Relaxed structures from a DFT study of an O vacancy near the interface of amorphous Al2O3 on amorphous InGa3Zn2O8

They can include metastable forms and reference structures, such as a clean host or a free molecule. Learned potentials proposed many of the starting structures, and made any amorphous part.

A periodic cell (Al52Ga30In10O157Zn20, charge +1, net moment 1 μB), relaxed in r2SCAN:
269
Lattice="11 0 0 0 11 0 0 0 25.3497" pbc="T T T"
Ga 8.345 3.907 0.241
O 7.843 9.391 0.23
O 0.252 9.89 0.277
In 2.46 3.902 0.49
Zn 7.577 0.352 0.745
Zn 3.572 0.674 0.691
O 5.552 7.19 0.708
Ga 9.559 9.084 0.932
Ga 5.501 5.225 0.994
Ga 3.415 7.341 1.014
O 5.752 3.184 1.228
O 8.933 5.449 1.185
O 3.647 5.465 1.186
O 1.489 7.719 1.199
In 10.962 6.18 1.258
O 8.94 2.803 1.613
O 2.958 2.272 1.693
Zn 10.883 2.848 1.701
O 3.273 10.083 1.718
O 0.33 0.971 1.76
Zn 1.417 9.705 1.897
O 8.961 10.551 2.142
O 6.25 0.347 2.182
O 0.784 4.436 2.311
O 9.84 7.793 2.327
Ga 6.009 2.085 2.635
O 5.983 5.515 2.814
Zn 8.276 6.411 2.777
O 3.903 7.813 2.795
O 7.222 8.003 3.077
Ga 10.267 0.365 3.172
Zn 8.658 3.684 3.271
Ga 5.594 7.291 3.358
Ga 3.826 9.841 3.445
Ga 2.804 1.997 3.475
In 7.262 10.013 3.479
O 0.361 9.82 3.599
O 4.624 2.536 3.88
O 7.259 2.453 3.945
Zn 4.753 4.571 3.917
O 0.92 6.697 3.853
Ga 10.691 8.062 3.959
O 2.845 0.323 4.128
Ga 1.249 4.795 4.076
O 9.999 1.861 4.273
O 8.707 5.245 4.305
Zn 2.759 7.125 4.333
O 5.392 9.754 4.398
O 1.734 2.936 4.592
O 3.084 5.205 4.68
O 8.655 10.684 4.918
O 2.924 8.898 5.051
Zn 1.58 10.336 5.13
Ga 8.304 1.529 5.205
O 5.147 7.22 5.182
Ga 5.48 2.451 5.572
O 5.896 4.261 5.625
O 10.031 8.003 5.642
O 0.51 4.697 5.827
Zn 10.709 2.894 5.858
Ga 4.591 8.85 5.984
O 6.648 1.143 6.11
In 7.81 4.992 6.213
Zn 4.803 5.848 6.418
O 8.752 2.873 6.491
In 2.432 3.866 6.539
Zn 10.745 6.329 6.591
O 4.04 2.436 6.744
In 9.129 9.586 6.69
O 0.543 10.302 6.697
O 4.526 10.448 7
O 7.096 9.171 7.212
O 0.957 2.448 7.439
Ga 6.305 10.811 7.382
O 9.186 5.754 7.491
O 1.333 7.057 7.471
O 6.319 6.008 7.653
Zn 1.529 0.583 7.757
O 3.638 5.092 7.752
O 4.214 8.05 7.798
Ga 0.855 8.75 7.771
O 8.868 0.266 8.069
Ga 4.449 1.925 8.455
In 8.042 2.217 8.465
O 10.118 8.877 8.488
O 6.131 1.168 8.697
Zn 2.894 6.714 8.687
Ga 3.862 9.79 8.688
In 6.192 7.828 8.769
O 3.151 0.75 8.911
Ga 5.466 4.833 8.948
O 2.025 9.553 8.894
O 7.14 3.995 9.099
Ga 0.379 2.736 9.209
Zn 8.792 5.12 9.247
O 9.656 3.22 9.515
O 5.493 9.703 9.633
O 0.255 0.883 9.729
O 4.523 3.301 9.667
O 1.637 3.961 9.793
Ga 9.608 10.919 9.767
Ga 9.513 7.913 9.922
O 4.884 6.306 9.963
O 7.786 7.345 9.997
Zn 1.907 0.056 10.37
O 10.069 6.233 10.37
Zn 6.314 0.233 10.557
O 8.222 0.985 10.559
O 2.127 6.955 10.599
Ga 3.097 3.36 10.812
O 9.824 9.476 10.997
In 0.782 5.424 11.133
O 3.012 9.826 11.314
O 2.472 1.776 11.533
In 9.149 2.578 11.635
Zn 7.881 6.303 11.721
Ga 4.473 6.369 11.756
Ga 2.224 8.307 11.88
O 5.338 1.039 12.042
O 0.014 3.525 11.954
O 3.538 4.692 12.033
O 8.26 4.462 12.148
O 6.117 6.874 12.43
Zn 3.69 0.196 12.505
O 10.314 1.096 12.828
Ga 1.095 1.575 12.799
Ga 9.887 9.104 12.841
O 3.529 7.484 12.957
O 8.55 7.818 12.981
O 0.674 8.342 12.998
O 0.656 5.652 13.263
Ga 6.203 1.892 13.376
O 1.985 0.085 13.498
Ga 6.786 8.236 13.518
O 8.05 2.13 13.617
O 6.012 3.702 13.649
Al 0.089 4.06 13.656
Zn 4.13 4.149 13.749
O 6.611 10.029 13.749
Al 7.857 4.09 13.825
O 1.32 2.869 14.065
Al 0.748 7.061 14.261
O 9.757 10.024 14.432
Ga 9.483 0.944 14.573
O 9.595 4.039 14.589
O 7.548 5.595 14.815
Al 3.779 7.508 14.782
O 4.251 5.72 15.009
O 5.551 1.376 15.089
O 5.825 7.615 15.092
O 3.4 9.299 15.082
Al 2.042 10.484 15.127
O 2.139 6.801 15.26
O 10.394 7.291 15.335
Al 6.52 10.862 15.271
O 3.343 3.44 15.486
Al 5.921 5.794 15.618
Al 8.835 6.503 15.714
Al 1.526 2.517 15.83
O 8.11 0.379 15.889
O 10.605 1.898 15.89
Al 2.614 5.142 15.875
Al 10.008 9.005 15.938
O 2.368 0.96 16.031
Al 4.851 2.708 16.142
O 0.926 4.286 16.135
O 8.323 8.216 16.095
O 0.732 9.672 16.056
Al 9.931 3.569 16.363
O 5.893 4.131 16.453
O 5.791 9.838 16.479
Al 6.631 8.245 16.698
Al 4.129 9.386 16.709
O 8.207 2.883 16.919
O 9.104 5.187 16.927
O 4.18 7.683 17.041
O 6.783 6.362 17.212
Al 7.419 4.428 17.331
Al 8.079 1.224 17.45
O 2.769 5.325 17.62
O 4.417 1.987 17.652
O 3 10.216 17.66
O 1.667 2.526 17.801
Al 1.252 9.634 17.781
Al 2.806 1.042 17.915
O 10.276 9.093 18.121
O 10.438 3.465 18.195
Al 1.318 4.344 18.204
Al 3.01 6.996 18.158
O 1.537 7.971 18.245
O 6.637 0.67 18.307
O 6.921 8.612 18.429
O 9.463 0.811 18.472
Al 0.039 1.797 18.534
O 0.991 0.199 18.602
O 0.273 5.765 18.557
Al 9.677 5.049 18.873
Al 7.333 6.968 18.909
Al 10.867 7.458 18.929
O 9.051 6.789 19.05
Al 5.249 1.627 19.2
Al 9.541 10.247 19.347
Al 6.468 10.145 19.369
O 3.525 0.966 19.663
O 4.853 9.386 19.715
O 3.604 6.793 19.798
O 1.931 4.255 20.032
O 6.113 6.338 20.02
O 6.096 3.044 20.11
O 8.036 10.068 20.227
O 0.536 1.891 20.261
Al 1.041 0.149 20.494
O 5.854 0.564 20.604
O 9.774 4.709 20.622
O 2.179 9.752 20.588
O 0.23 7.524 20.656
Al 4.999 7.827 20.662
Al 3.84 10.493 20.674
Al 6.003 4.73 20.758
Al 2.943 5.51 20.799
O 10.503 10.319 20.787
Al 1.344 3.06 21.228
Al 6.652 1.899 21.49
O 4.332 4.607 21.454
Al 0.062 5.858 21.51
Al 1.787 8.171 21.547
O 6.391 8.463 21.609
O 1.825 6.272 21.907
O 3.664 8.205 21.893
Al 7.678 9.55 21.896
O 8.319 2.367 22.003
O 7.213 4.888 22.087
Al 8.929 4.247 22.158
O 1.073 0.384 22.287
O 2.695 2.464 22.28
O 0.413 4.011 22.364
O 3.995 10.961 22.467
Al 10.684 10.175 22.61
Al 4.122 3.392 22.738
O 9.778 6.057 22.714
O 9.163 9.056 22.733
O 5.66 2.517 22.836
O 7.162 0.08 22.859
O 0.878 8.823 23.041
Al 2.538 0.82 23.056
O 5.054 6.373 23.395
Al 8.488 1.332 23.469
Al 6.635 5.784 23.518
Al 4.265 7.896 23.498
Al 5.438 10.813 23.541
Al 9.287 7.477 23.567
O 9.998 0.472 23.882
O 9.295 3.823 23.959
Al 0.065 3.965 24.071
O 7.631 7.122 24.102
O 5.435 9.142 24.133
O 4.055 3.486 24.48
O 2.932 8.002 24.641
O 2.131 0.545 24.709
Al 5.73 2.612 24.796
Al 1.106 8.378 24.791
O 5.133 0.886 24.895
O 7.552 1.922 24.865
O 6.66 4.582 24.868
O 0.945 5.169 24.992
O 10.322 7.687 24.991
O 0.524 2.592 25.082
Al 6.621 8.223 25.103
Al 0.42 0.747 25.241

A periodic cell (Al52Ga30In10O157Zn20, charge +2), relaxed in r2SCAN:
269
Lattice="11 0 0 0 11 0 0 0 25.3497" pbc="T T T"
Ga 8.371 3.926 0.245
O 7.878 9.4 0.204
O 0.274 9.89 0.28
In 2.474 3.896 0.503
O 5.544 7.188 0.598
Zn 3.589 0.667 0.7
Zn 7.623 0.37 0.763
Ga 9.584 9.087 0.931
Ga 5.518 5.224 0.989
Ga 3.445 7.342 1.016
O 5.778 3.184 1.223
O 3.668 5.464 1.172
O 8.965 5.461 1.175
O 1.525 7.724 1.191
In 10.998 6.184 1.267
O 8.946 2.804 1.604
O 2.979 2.262 1.692
Zn 10.89 2.843 1.709
O 3.295 10.064 1.709
O 0.342 0.969 1.768
Zn 1.433 9.711 1.909
O 8.978 10.553 2.135
O 6.265 0.346 2.173
O 0.815 4.424 2.297
O 9.858 7.797 2.316
Ga 6.016 2.082 2.634
O 5.995 5.533 2.799
Zn 8.292 6.412 2.768
O 3.938 7.8 2.791
O 7.227 8.01 3.021
Ga 10.275 0.362 3.185
Zn 8.669 3.674 3.276
Ga 5.619 7.298 3.4
Ga 3.841 9.831 3.442
Ga 2.815 1.99 3.477
In 7.272 10.012 3.473
O 0.369 9.816 3.6
O 0.915 6.688 3.822
O 4.631 2.537 3.873
O 7.265 2.454 3.939
Zn 4.764 4.576 3.905
Ga 10.692 8.06 3.959
O 2.852 0.31 4.117
Ga 1.26 4.785 4.07
O 9.996 1.873 4.265
O 8.706 5.246 4.297
Zn 2.755 7.12 4.307
O 5.408 9.727 4.39
O 1.743 2.931 4.587
O 3.092 5.209 4.663
O 8.667 10.687 4.906
O 2.936 8.883 5.034
Zn 1.595 10.324 5.134
Ga 8.3 1.528 5.205
O 5.182 7.211 5.207
Ga 5.478 2.452 5.57
O 5.894 4.263 5.614
O 10.011 7.993 5.632
O 0.507 4.693 5.814
Zn 10.695 2.897 5.86
Ga 4.593 8.838 5.988
O 6.641 1.134 6.096
In 7.802 4.997 6.205
Zn 4.789 5.832 6.424
O 8.739 2.874 6.49
In 2.423 3.853 6.537
Zn 10.73 6.318 6.581
O 4.037 2.435 6.737
In 9.117 9.581 6.685
O 0.524 10.29 6.679
O 4.515 10.442 6.989
O 7.083 9.164 7.202
O 0.943 2.437 7.429
Ga 6.295 10.807 7.374
O 9.172 5.755 7.492
O 1.311 7.058 7.453
Zn 1.512 0.569 7.748
O 3.613 5.087 7.749
O 6.307 5.994 7.664
O 4.195 8.044 7.795
Ga 0.832 8.745 7.768
O 8.846 0.261 8.062
Ga 4.438 1.923 8.45
In 8.026 2.213 8.462
O 10.099 8.888 8.505
O 6.119 1.165 8.688
Zn 2.865 6.706 8.672
Ga 3.845 9.79 8.677
In 6.172 7.825 8.764
O 3.137 0.753 8.903
O 2.006 9.566 8.87
Ga 5.458 4.827 8.96
O 7.128 3.985 9.124
Ga 0.36 2.726 9.194
Zn 8.774 5.106 9.241
O 9.641 3.214 9.511
O 5.471 9.699 9.624
O 0.229 0.878 9.727
O 4.505 3.298 9.663
O 1.607 3.958 9.786
Ga 9.589 10.899 9.759
Ga 9.48 7.912 9.928
O 4.861 6.303 9.964
O 7.747 7.373 10.024
Zn 1.887 0.069 10.357
O 10.007 6.225 10.4
Zn 6.304 0.221 10.542
O 8.209 0.975 10.556
O 2.038 6.962 10.553
Ga 3.071 3.363 10.796
O 9.78 9.468 11.018
In 0.741 5.416 11.127
O 2.967 9.824 11.296
O 2.457 1.78 11.534
In 9.138 2.562 11.622
Zn 7.886 6.296 11.725
Ga 4.481 6.347 11.757
Ga 2.167 8.302 11.83
O 5.334 0.988 12.046
O 10.989 3.525 11.954
O 3.507 4.693 12.022
O 8.265 4.452 12.17
Zn 3.675 0.175 12.485
O 6.116 6.823 12.472
O 10.304 1.096 12.848
Ga 1.086 1.57 12.802
O 3.5 7.498 12.888
Ga 9.848 9.1 12.862
O 8.531 7.786 13.046
O 0.64 8.346 12.995
O 0.636 5.653 13.275
Ga 6.194 1.813 13.399
O 1.987 0.087 13.503
Ga 6.759 8.232 13.542
O 8.041 2.11 13.639
O 5.987 3.638 13.604
Al 0.054 4.061 13.651
Zn 4.107 4.086 13.717
Al 7.832 4.024 13.815
O 6.625 10.025 13.794
O 1.27 2.864 14.075
Al 0.711 7.073 14.261
O 9.726 10.025 14.461
Ga 9.481 0.952 14.592
O 9.584 4.043 14.627
Al 3.742 7.521 14.681
O 4.154 5.713 14.922
O 7.531 5.436 14.96
O 5.53 1.312 15.114
O 5.751 7.598 15.059
O 3.409 9.29 15.091
Al 2.047 10.482 15.125
O 2.112 6.848 15.263
Al 6.54 10.81 15.342
O 10.367 7.301 15.355
O 3.286 3.425 15.471
Al 5.785 5.821 15.57
Al 1.521 2.52 15.829
Al 2.576 5.159 15.843
Al 8.806 6.548 15.756
O 8.112 0.435 15.92
O 10.593 1.917 15.943
O 2.356 0.957 16.04
Al 9.985 9.014 15.967
Al 4.787 2.66 16.111
O 0.895 4.305 16.146
O 0.732 9.674 16.054
O 8.281 8.216 16.151
O 5.785 4.091 16.349
Al 9.98 3.618 16.391
O 5.843 9.766 16.559
Al 4.161 9.361 16.705
Al 7.388 4.573 16.884
Al 6.606 8.098 16.875
O 8.186 3.002 16.985
O 9.099 5.265 17.035
O 6.689 6.271 17.105
O 4.257 7.688 17.143
Al 8.083 1.313 17.454
O 2.766 5.335 17.593
O 4.396 1.991 17.655
O 3.041 10.22 17.659
O 1.675 2.545 17.802
Al 1.288 9.652 17.759
Al 2.81 1.043 17.916
O 10.28 9.111 18.13
O 10.466 3.521 18.216
Al 1.324 4.367 18.2
Al 3.018 6.993 18.155
O 6.642 0.726 18.293
O 1.569 8.006 18.261
O 9.477 0.881 18.464
Al 0.062 1.831 18.523
O 0.305 5.835 18.544
O 6.982 8.609 18.546
O 1.008 0.205 18.594
Al 9.74 5.131 18.878
Al 10.912 7.517 18.969
Al 5.253 1.668 19.189
O 9.065 6.828 19.238
Al 6.5 10.212 19.343
Al 9.591 10.323 19.326
O 3.532 0.975 19.674
Al 7.489 7.39 19.726
O 3.584 6.777 19.809
O 4.936 9.393 19.821
O 1.9 4.278 20.039
O 6.104 6.27 19.98
O 6.155 3.083 20.075
O 8.081 10.184 20.215
O 0.553 1.89 20.253
Al 1.085 0.153 20.483
O 5.87 0.607 20.592
O 9.767 4.683 20.594
Al 4.977 7.753 20.605
O 2.226 9.751 20.601
O 0.301 7.525 20.685
Al 3.869 10.515 20.69
Al 5.983 4.724 20.795
Al 2.941 5.493 20.818
O 10.547 10.313 20.774
Al 1.343 3.056 21.233
O 6.82 8.213 21.271
O 4.316 4.561 21.444
Al 6.684 1.935 21.464
Al 0.108 5.854 21.526
Al 1.842 8.176 21.566
O 3.758 8.204 21.89
Al 7.787 9.58 21.868
O 8.35 2.355 21.998
O 1.87 6.272 21.955
O 7.25 4.874 22.072
Al 8.968 4.229 22.152
O 1.106 0.394 22.274
O 2.691 2.472 22.294
O 0.4 4.019 22.356
O 4.021 10.977 22.472
Al 10.742 10.184 22.609
O 9.792 6.064 22.683
O 9.231 9.056 22.722
O 7.187 0.04 22.83
O 5.681 2.513 22.82
Al 4.131 3.373 22.751
O 0.939 8.84 23.048
Al 2.557 0.825 23.067
O 5.128 6.363 23.253
Al 8.514 1.319 23.462
Al 6.691 5.769 23.511
Al 4.304 7.849 23.507
Al 5.467 10.827 23.534
Al 9.335 7.476 23.564
O 10.029 0.469 23.869
O 9.312 3.832 23.958
O 5.543 9.106 23.977
Al 0.083 3.962 24.08
O 7.674 7.122 24.077
O 4.081 3.476 24.487
O 2.977 8 24.633
O 2.148 0.539 24.714
O 7.566 1.901 24.844
Al 5.755 2.602 24.802
Al 1.143 8.384 24.797
O 5.15 0.872 24.893
O 6.684 4.585 24.864
O 0.968 5.167 24.987
O 10.365 7.685 24.982
O 0.539 2.586 25.081
Al 6.671 8.228 25.072
Al 0.44 0.746 25.254

A periodic cell (Al52Ga30In10O157Zn20), relaxed in r2SCAN:
269
Lattice="11 0 0 0 11 0 0 0 25.3497" pbc="T T T"
Ga 8.355 3.938 0.235
O 7.862 9.413 0.184
O 0.259 9.89 0.255
In 2.451 3.896 0.513
O 5.519 7.169 0.591
Zn 3.586 0.662 0.703
Zn 7.621 0.389 0.766
Ga 9.565 9.095 0.92
Ga 5.492 5.217 1
Ga 3.424 7.346 1.001
O 8.951 5.478 1.142
O 5.752 3.191 1.22
O 3.642 5.467 1.167
O 1.503 7.729 1.178
In 10.988 6.185 1.274
O 8.944 2.813 1.578
O 2.968 2.254 1.685
Zn 10.881 2.825 1.718
O 3.284 10.045 1.682
O 0.328 0.952 1.763
Zn 1.414 9.725 1.9
O 8.971 10.565 2.107
O 6.248 0.356 2.159
O 0.819 4.411 2.27
O 9.84 7.806 2.3
Ga 6.004 2.092 2.637
Zn 8.272 6.419 2.746
O 5.983 5.532 2.798
O 3.924 7.794 2.778
O 7.202 8.027 2.95
Ga 10.249 0.358 3.204
Zn 8.705 3.666 3.279
Ga 5.611 7.302 3.389
Ga 3.833 9.817 3.42
Ga 2.808 1.991 3.476
In 7.267 10.021 3.465
O 0.362 9.814 3.592
O 0.9 6.68 3.768
O 4.62 2.539 3.873
O 7.269 2.477 3.911
Zn 4.762 4.584 3.93
Ga 10.681 8.055 3.946
O 2.85 0.3 4.09
Ga 1.251 4.776 4.054
O 9.984 1.925 4.225
O 8.71 5.268 4.266
Zn 2.734 7.116 4.293
O 5.402 9.709 4.365
O 1.732 2.934 4.576
O 3.075 5.218 4.656
O 8.71 10.715 4.854
O 2.941 8.871 5.021
Zn 1.598 10.308 5.121
Ga 8.287 1.551 5.188
O 5.207 7.2 5.199
Ga 5.447 2.45 5.585
O 5.882 4.258 5.62
O 10.022 8.005 5.627
O 0.49 4.713 5.792
Zn 10.684 2.909 5.857
O 6.621 1.111 6.037
Ga 4.607 8.829 5.974
In 7.813 5.013 6.178
Zn 4.812 5.841 6.445
O 8.717 2.899 6.474
In 2.411 3.893 6.548
Zn 10.735 6.335 6.581
O 3.998 2.425 6.74
In 9.127 9.603 6.67
O 0.577 10.302 6.704
O 4.52 10.436 6.974
O 7.086 9.163 7.169
O 0.932 2.463 7.413
Ga 6.306 10.814 7.354
O 9.17 5.786 7.491
O 1.303 7.064 7.479
Zn 1.591 0.635 7.652
O 6.34 5.977 7.675
O 3.633 5.098 7.769
O 4.224 8.028 7.77
Ga 0.848 8.763 7.798
O 8.832 0.279 8.037
Ga 4.427 1.923 8.454
In 8.023 2.236 8.46
O 10.108 8.94 8.535
O 6.115 1.17 8.666
Zn 2.879 6.723 8.67
In 6.207 7.828 8.749
Ga 3.865 9.772 8.662
O 3.129 0.728 8.889
O 2.053 9.467 8.947
Ga 5.483 4.826 8.984
Ga 0.37 2.704 9.194
O 7.146 3.995 9.228
Zn 8.802 5.098 9.221
O 9.656 3.223 9.509
O 5.477 9.69 9.623
O 4.517 3.291 9.677
Ga 9.591 10.883 9.735
O 0.224 0.875 9.76
O 1.626 3.945 9.783
Ga 9.495 7.925 9.941
O 4.905 6.319 9.978
O 7.749 7.43 10.076
Zn 1.867 0.012 10.32
O 10.007 6.229 10.414
Zn 6.319 0.213 10.527
O 8.207 0.96 10.556
O 2.112 6.942 10.593
Ga 3.084 3.364 10.807
In 0.757 5.412 11.086
O 9.794 9.462 11.056
O 2.983 9.849 11.34
O 2.476 1.782 11.553
In 9.128 2.562 11.597
Zn 7.89 6.282 11.697
Ga 4.482 6.367 11.752
Ga 2.198 8.315 11.834
O 0.003 3.491 11.941
O 5.354 1.01 12.046
O 3.536 4.701 12.037
O 8.294 4.469 12.219
Zn 3.66 0.242 12.471
O 6.125 6.809 12.513
Ga 1.073 1.58 12.782
O 10.291 1.106 12.878
O 3.519 7.501 12.93
Ga 9.871 9.081 12.875
O 0.676 8.349 13.017
O 8.579 7.726 13.132
O 0.642 5.637 13.255
Ga 6.199 1.873 13.371
O 1.973 0.108 13.527
Ga 6.8 8.212 13.528
Al 0.057 4.049 13.615
O 8.042 2.13 13.687
O 6.01 3.683 13.675
Zn 4.134 4.132 13.727
Al 7.851 4.026 13.844
O 6.645 9.996 13.794
O 1.271 2.868 14.087
Al 0.746 7.05 14.23
O 9.757 10.006 14.485
Ga 9.493 0.934 14.598
O 9.613 4.08 14.642
Al 3.711 7.511 14.716
O 4.197 5.738 14.984
O 5.542 1.365 15.105
O 7.522 5.404 15.084
O 5.883 7.581 15.148
O 3.409 9.275 15.108
Al 2.057 10.484 15.13
O 2.113 6.807 15.268
Al 6.53 10.868 15.288
O 10.449 7.285 15.373
O 3.312 3.439 15.483
Al 5.782 5.845 15.717
Al 8.909 6.502 15.701
Al 1.546 2.505 15.827
O 8.11 0.41 15.917
Al 2.59 5.145 15.868
O 10.623 1.898 15.957
Al 10.049 8.995 15.972
O 2.393 0.951 16.052
Al 4.811 2.687 16.135
O 0.763 9.671 16.085
O 0.925 4.282 16.192
O 8.365 8.168 16.15
Al 10.04 3.595 16.388
O 5.787 4.138 16.474
O 5.816 9.827 16.496
Al 6.674 8.248 16.716
Al 4.159 9.353 16.723
Al 7.469 4.516 16.843
O 8.209 2.946 16.974
O 9.168 5.211 16.996
O 4.24 7.655 17.093
O 6.797 6.28 17.311
Al 8.083 1.261 17.467
O 2.807 5.321 17.614
O 4.42 1.983 17.663
O 3.042 10.205 17.674
O 1.696 2.522 17.816
Al 1.303 9.634 17.795
Al 2.829 1.032 17.927
O 10.291 9.078 18.138
O 10.47 3.472 18.225
Al 1.381 4.33 18.224
Al 3.045 6.982 18.184
O 6.647 0.681 18.309
O 1.579 7.973 18.265
O 6.945 8.613 18.444
O 9.476 0.826 18.472
Al 0.064 1.791 18.521
O 1.01 0.195 18.6
O 0.353 5.784 18.575
Al 9.791 5.061 18.873
Al 10.908 7.471 18.945
Al 7.348 6.993 18.956
O 9.057 6.733 19.072
Al 5.267 1.64 19.203
Al 9.557 10.261 19.346
Al 6.476 10.156 19.384
O 3.538 0.961 19.675
O 4.866 9.379 19.719
O 3.64 6.768 19.822
O 1.948 4.247 20.042
O 6.152 6.281 20.027
O 6.154 3.066 20.092
O 8.053 10.092 20.22
O 0.546 1.889 20.255
Al 1.052 0.151 20.496
O 5.869 0.576 20.597
O 9.754 4.684 20.601
O 2.178 9.745 20.568
O 0.237 7.52 20.669
Al 5.016 7.818 20.685
Al 3.839 10.476 20.678
Al 5.987 4.712 20.822
Al 2.953 5.501 20.823
O 10.516 10.321 20.784
Al 1.347 3.051 21.237
Al 6.677 1.894 21.492
O 4.316 4.558 21.452
Al 0.076 5.855 21.533
O 6.447 8.454 21.548
Al 1.798 8.182 21.561
O 1.84 6.281 21.915
O 3.676 8.245 21.888
Al 7.701 9.561 21.892
O 8.34 2.364 21.993
O 7.226 4.874 22.105
Al 8.936 4.242 22.164
O 1.089 0.382 22.28
O 2.685 2.456 22.292
O 0.412 4.029 22.351
O 4.004 10.966 22.455
Al 10.694 10.181 22.617
O 9.763 6.058 22.692
O 9.18 9.054 22.72
O 7.17 0.091 22.833
O 5.666 2.517 22.815
Al 4.118 3.365 22.754
O 0.892 8.832 23.033
Al 2.547 0.81 23.067
O 5.079 6.389 23.231
Al 8.501 1.341 23.471
Al 6.639 5.794 23.52
Al 4.281 7.894 23.494
Al 5.449 10.826 23.534
Al 9.293 7.478 23.566
O 10.007 0.474 23.864
O 9.306 3.814 23.947
Al 0.075 3.957 24.076
O 7.634 7.134 24.088
O 5.46 9.147 24.092
O 4.061 3.492 24.481
O 2.938 7.986 24.611
O 2.14 0.53 24.711
O 7.546 1.923 24.845
Al 5.737 2.617 24.802
Al 1.115 8.378 24.788
O 5.119 0.898 24.872
O 6.657 4.589 24.855
O 0.95 5.171 24.974
O 10.341 7.686 24.969
O 0.534 2.578 25.067
Al 6.636 8.243 25.098
Al 0.433 0.742 25.254
